Relaxed structures: Zr3Fe2Au

The outermost plane of Fe on both faces of a (101) film of Zr3Fe2Au was replaced by Mn, Co or Ru. The film has 18 atoms in its cell. They relaxed, at the in-plane lattice that an earlier step gave it.

A (101) film of Zr3Fe2Au, about 9 Å thick (on the ordered crystal's own axes), relaxed in PBEsol:
18
Lattice="10.9132 0 0 0 3.083 0 0 0 20.9801" pbc="T T F"
Zr 7.118 0 6.863
Fe 1.188 1.541 6.9
Zr 10.21 0 7.46
Au 4.692 1.541 7.523
Zr 2.32 0 8.389
Fe 8.146 1.541 8.53
Fe 0.239 1.541 9.471
Zr 6.111 0 9.619
Zr 9.171 0 10.49
Au 3.715 1.541 10.49
Zr 1.319 0 11.361
Fe 7.191 1.541 11.509
Fe 10.197 1.541 12.45
Zr 5.109 0 12.591
Zr 8.132 0 13.52
Au 2.738 1.541 13.457
Zr 0.312 0 14.117
Fe 6.242 1.541 14.08

A (101) film of Zr3Fe2Au, about 9 Å thick (on the ordered crystal's own axes), relaxed in r2SCAN:
18
Lattice="10.9132 0 0 0 3.083 0 0 0 20.9801" pbc="T T F"
Zr 7.103 0 6.783
Fe 1.217 1.541 6.825
Zr 10.209 0 7.405
Au 4.658 1.541 7.424
Zr 2.305 0 8.381
Fe 8.137 1.541 8.508
Fe 0.24 1.541 9.459
Zr 6.103 0 9.568
Zr 9.171 0 10.49
Au 3.715 1.541 10.49
Zr 1.327 0 11.412
Fe 7.189 1.541 11.521
Fe 10.206 1.541 12.472
Zr 5.125 0 12.6
Zr 8.134 0 13.575
Au 2.772 1.541 13.556
Zr 0.327 0 14.197
Fe 6.213 1.541 14.155

A (101) film of Zr3Fe2Au, about 9 Å thick (on the ordered crystal's own axes), with Mn for the outermost Fe, spin-polarized, relaxed in PBEsol:
18
Lattice="10.9132 0 0 0 3.083 0 0 0 20.2559" pbc="T T F"
Mn 1.484 1.541 6.064
Zr 7.054 0 6.515
Zr 10.188 0 7.1
Au 4.56 1.541 7.125
Zr 2.242 0 8.147
Fe 8.207 1.541 8.15
Fe 0.218 1.541 9.041
Zr 6.104 0 9.19
Zr 9.171 0 10.128
Au 3.715 1.541 10.128
Zr 1.325 0 11.066
Fe 7.212 1.541 11.215
Zr 5.187 0 12.109
Fe 10.136 1.541 12.106
Au 2.869 1.541 13.131
Zr 8.155 0 13.156
Zr 0.376 0 13.741
Mn 5.946 1.541 14.192

A (101) film of Zr3Fe2Au, about 9 Å thick (on the ordered crystal's own axes), with Mn for the outermost Fe, spin-polarized, relaxed in r2SCAN (doubtful):
18
Lattice="10.9132 0 0 0 3.083 0 0 0 20.2559" pbc="T T F"
Mn 1.667 1.541 5.808
Zr 7.053 0 6.276
Au 4.541 1.541 6.853
Zr 10.222 0 7.039
Fe 8.144 1.541 8.041
Zr 2.327 0 8.081
Zr 6.064 0 9.075
Fe 0.329 1.541 9.059
Zr 9.171 0 10.128
Au 3.715 1.541 10.128
Zr 1.365 0 11.181
Fe 7.101 1.541 11.196
Zr 5.102 0 12.174
Fe 10.199 1.541 12.215
Zr 8.121 0 13.216
Au 2.888 1.541 13.403
Zr 0.376 0 13.98
Mn 5.762 1.541 14.448

A (101) film of Zr3Fe2Au, about 9 Å thick (on the ordered crystal's own axes), with Co for the outermost Fe, spin-polarized, relaxed in PBEsol:
18
Lattice="10.9132 0 0 0 3.083 0 0 0 20.2559" pbc="T T F"
Co 1.233 1.541 6.446
Zr 7.103 0 6.479
Zr 10.211 0 7.104
Au 4.696 1.541 7.191
Zr 2.315 0 8.026
Fe 8.186 1.541 8.142
Fe 0.26 1.541 9.051
Zr 6.129 0 9.257
Zr 9.171 0 10.128
Au 3.715 1.541 10.128
Zr 1.3 0 10.999
Fe 7.17 1.541 11.205
Fe 10.157 1.541 12.114
Zr 5.114 0 12.23
Au 2.734 1.541 13.064
Zr 8.132 0 13.152
Zr 0.326 0 13.777
Co 6.196 1.541 13.81

A (101) film of Zr3Fe2Au, about 9 Å thick (on the ordered crystal's own axes), with Co for the outermost Fe, spin-polarized, relaxed in r2SCAN (doubtful):
18
Lattice="10.9132 0 0 0 3.083 0 0 0 20.2559" pbc="T T F"
Zr 7.225 0 6.222
Co 1.375 1.541 6.236
Au 4.823 1.541 6.951
Zr 10.313 0 7.079
Zr 2.491 0 7.898
Fe 8.148 1.541 8.074
Zr 6.074 0 9.134
Fe 0.417 1.541 9.08
Zr 9.171 0 10.128
Au 3.715 1.541 10.128
Zr 1.356 0 11.122
Fe 7.013 1.541 11.176
Fe 10.194 1.541 12.182
Zr 4.939 0 12.358
Zr 8.03 0 13.177
Au 2.607 1.541 13.305
Zr 0.204 0 14.034
Co 6.055 1.541 14.02

A (101) film of Zr3Fe2Au, about 9 Å thick (on the ordered crystal's own axes), with Ru for the outermost Fe, spin-polarized, relaxed in PBEsol:
18
Lattice="10.9132 0 0 0 3.083 0 0 0 20.2559" pbc="T T F"
Ru 1.23 1.541 6.373
Zr 7.074 0 6.487
Zr 10.161 0 7.076
Au 4.671 1.541 7.164
Zr 2.317 0 8.041
Fe 8.137 1.541 8.155
Fe 0.227 1.541 9.065
Zr 6.114 0 9.246
Zr 9.171 0 10.128
Au 3.715 1.541 10.128
Zr 1.315 0 11.01
Fe 7.203 1.541 11.191
Fe 10.206 1.541 12.101
Zr 5.113 0 12.215
Au 2.759 1.541 13.092
Zr 8.182 0 13.18
Zr 0.355 0 13.769
Ru 6.2 1.541 13.883

A (101) film of Zr3Fe2Au, about 9 Å thick (on the ordered crystal's own axes), with Ru for the outermost Fe, spin-polarized, relaxed in r2SCAN (doubtful):
18
Lattice="10.9132 0 0 0 3.083 0 0 0 20.2559" pbc="T T F"
Zr 7.219 0 6.196
Ru 1.346 1.541 6.23
Zr 10.287 0 7.029
Au 4.898 1.541 7.008
Zr 2.532 0 7.853
Fe 8.12 1.541 8.058
Fe 0.412 1.541 9.042
Zr 6.083 0 9.19
Zr 9.171 0 10.128
Au 3.715 1.541 10.128
Zr 1.347 0 11.066
Fe 7.018 1.541 11.214
Fe 10.223 1.541 12.198
Zr 4.897 0 12.403
Zr 8.055 0 13.227
Au 2.531 1.541 13.248
Ru 6.084 1.541 14.026
Zr 0.211 0 14.06
